Relaxed point defects in Y11Ta5O28 (C2/m)

Each is one defect in a periodic cell, named by the atoms that it adds and removes. Nearby atoms may have rearranged, and its site needn't be the most stable one. Unless it was free, the lattice is the bulk crystal's, which may come from another functional.

One interstitial He atom (HeO56Ta10Y22), relaxed in r2SCAN with the lattice free:
89
Lattice="1.0951 -7.3564 -6.3058 1.1165 7.3345 -6.2766 14.604 11.0143 -12.566" pbc="T T T"
O 15.798 10.945 -23.285
Y 16.126 9.197 -21.831
O 12.589 7.346 -21.09
Ta 12.824 9.392 -20.481
O 14.732 8.677 -19.889
O 14.811 5.779 -19.789
O 14.733 13.196 -19.684
O 13.641 10.964 -19.552
Ta 15.709 14.675 -18.876
O 12.245 5.736 -18.601
O 12.122 9.044 -18.635
O 10.148 7.307 -17.596
Y 12.386 3.654 -17.469
Y 12.483 10.989 -17.463
O 14.522 7.357 -17.204
Y 12.262 7.372 -17.052
O 14.615 14.613 -17.126
O 14.738 11.086 -16.96
O 8.147 5.596 -16.8
O 12.712 1.99 -15.956
O 12.787 5.316 -15.902
O 12.705 9.388 -15.853
O 12.71 12.623 -15.869
Y 8.931 3.645 -15.764
Y 8.996 7.333 -15.704
Y 14.983 12.791 -15.511
O 11.477 7.281 -14.791
O 9.812 5.382 -14.668
O 9.859 9.404 -14.724
O 9.951 12.568 -14.709
O 9.781 1.915 -14.627
Y 5.68 3.592 -14.371
Ta 11.746 5.219 -14.235
Ta 11.663 9.104 -14.169
Ta 11.736 12.874 -14.101
O 7.737 -0.04 -13.854
O 7.793 3.671 -13.853
O 7.782 7.315 -13.783
O 12.141 10.986 -13.54
O 13.523 8.787 -13.349
O 5.779 1.934 -12.814
O 5.664 5.227 -12.838
Y 8.429 1.817 -12.586
Y 8.648 5.5 -12.645
Y 8.398 9.159 -12.572
Y 14.511 10.747 -12.619
O 10.999 5.597 -12.38
O 10.958 8.95 -12.344
O 4.305 -0.004 -11.894
O 3.164 2.262 -11.548
O 9.062 10.996 -11.375
O 9.088 3.69 -11.317
O 9.07 7.287 -11.264
Ta 5.1 1.575 -10.962
Ta 5.079 5.452 -11.027
Ta 5.096 -1.592 -10.945
Y 11.201 7.3 -10.814
O 7.031 1.73 -10.559
O 7.012 8.917 -10.456
O 5.41 -3.653 -10.384
O 5.323 3.62 -10.358
O 6.857 5.764 -10.412
Y 1.763 1.793 -9.574
Y 7.625 3.692 -9.6
O 4.051 -1.677 -9.284
O 4.107 5.702 -9.267
Y 8.092 7.302 -9.274
O 4.184 8.92 -9.305
O 4.097 1.635 -9.214
O 2.127 -0.003 -8.142
O 2.181 3.701 -8.103
Y 4.506 3.685 -8.054
O 2.276 -3.725 -7.907
Y 4.433 -0.032 -7.711
Y 4.362 7.337 -7.684
O 6.646 3.689 -7.619
O 4.806 2.018 -6.539
O 4.746 5.392 -6.498
Ta 1.1 -3.691 -6.287
Y 1.243 0.262 -6.211
Y 7.101 5.49 -6.245
O 2.257 2.245 -5.582
O 2.147 5.107 -5.513
O 1.974 -2.14 -5.368
O 3.569 0.008 -5.333
Ta 4.081 1.883 -4.708
He 2.082 3.634 -3.7
Y 0.676 -1.807 -3.317
O 0.978 -0.062 -1.893

One O vacancy (O55Ta10Y22, net moment 4 μB), relaxed in r2SCAN:
87
Lattice="1.1012 -7.3061 -6.2905 1.1012 7.3061 -6.2905 14.5733 -10.9591 -12.5786" pbc="T T T"
O 15.742 -10.973 -23.279
O 13.87 -9.303 -22.153
O 12.541 -7.303 -21.092
Ta 12.8 -9.251 -20.494
O 14.758 -5.796 -19.838
O 14.545 -13.323 -19.65
O 13.475 -10.964 -19.64
O 14.604 -8.674 -19.598
Ta 15.664 -14.628 -18.88
Y 9.617 -5.501 -18.857
O 12.018 -8.986 -18.653
O 12.083 -5.659 -18.637
Y 12.42 -10.967 -17.503
O 10.169 -7.306 -17.545
Y 12.409 -3.639 -17.445
O 14.591 -14.594 -17.134
Y 12.288 -7.316 -17.084
O 14.589 -7.3 -17.136
O 14.708 -10.958 -16.973
O 12.69 -12.581 -15.923
O 12.677 -9.339 -15.922
O 12.737 -5.302 -15.872
Y 8.713 -3.669 -15.855
Y 15.056 -12.756 -15.633
Y 15.028 -9.16 -15.568
Y 9.095 -7.308 -15.623
O 11.413 -7.318 -14.813
O 9.784 -5.287 -14.695
O 9.829 -2.04 -14.7
O 9.772 -9.344 -14.61
Y 5.61 -3.656 -14.344
Ta 11.687 -12.665 -14.202
Ta 11.674 -9.243 -14.187
Ta 11.673 -5.377 -14.192
O 7.73 -7.296 -13.831
O 7.736 -3.588 -13.839
O 7.778 0 -13.808
O 13.715 -8.864 -13.579
O 12.297 -10.968 -13.329
O 5.844 -5.311 -12.798
O 5.585 -1.886 -12.822
Y 14.545 -10.944 -12.576
Y 8.284 -9.147 -12.577
Y 8.4 -5.478 -12.569
Y 8.502 -1.818 -12.56
O 10.904 -5.619 -12.363
O 11.129 -8.925 -12.333
O 3.115 -2.042 -11.637
O 9.059 -10.938 -11.331
O 9.048 -7.347 -11.298
O 9.047 -3.654 -11.301
Ta 5.121 -5.547 -10.955
Ta 5.063 -1.57 -10.992
Ta 5.052 1.578 -11
Y 11.175 -7.291 -10.818
O 6.968 1.632 -10.584
O 6.982 -8.934 -10.49
O 7.01 -5.685 -10.502
O 6.968 -1.64 -10.54
O 5.357 -3.674 -10.298
O 5.367 3.658 -10.288
Y 7.609 -3.647 -9.553
Y 1.783 1.796 -9.57
Y 1.729 -1.781 -9.484
Y 8.049 -7.316 -9.325
O 3.971 -5.643 -9.318
O 4.087 -1.619 -9.24
O 4.103 1.62 -9.231
O 8.712 -5.275 -8.38
O 2.079 0.012 -8.154
Y 4.486 -3.659 -8.072
O 2.206 -3.627 -8.038
O 2.213 3.636 -8.009
Y 4.426 -7.308 -7.848
O 6.603 -3.754 -7.552
Y 4.363 0 -7.639
O 4.421 -5.419 -6.547
O 4.792 -1.988 -6.518
Y 1.129 0.33 -6.263
Ta 1.113 3.723 -6.281
O 2.277 -2.404 -5.548
O 3.342 -0.009 -5.49
O 2.197 2.296 -5.54
O 1.973 -5.301 -5.313
Ta 3.993 -1.778 -4.675
O 2.876 -1.673 -3.027
O 1.041 -0.021 -1.833
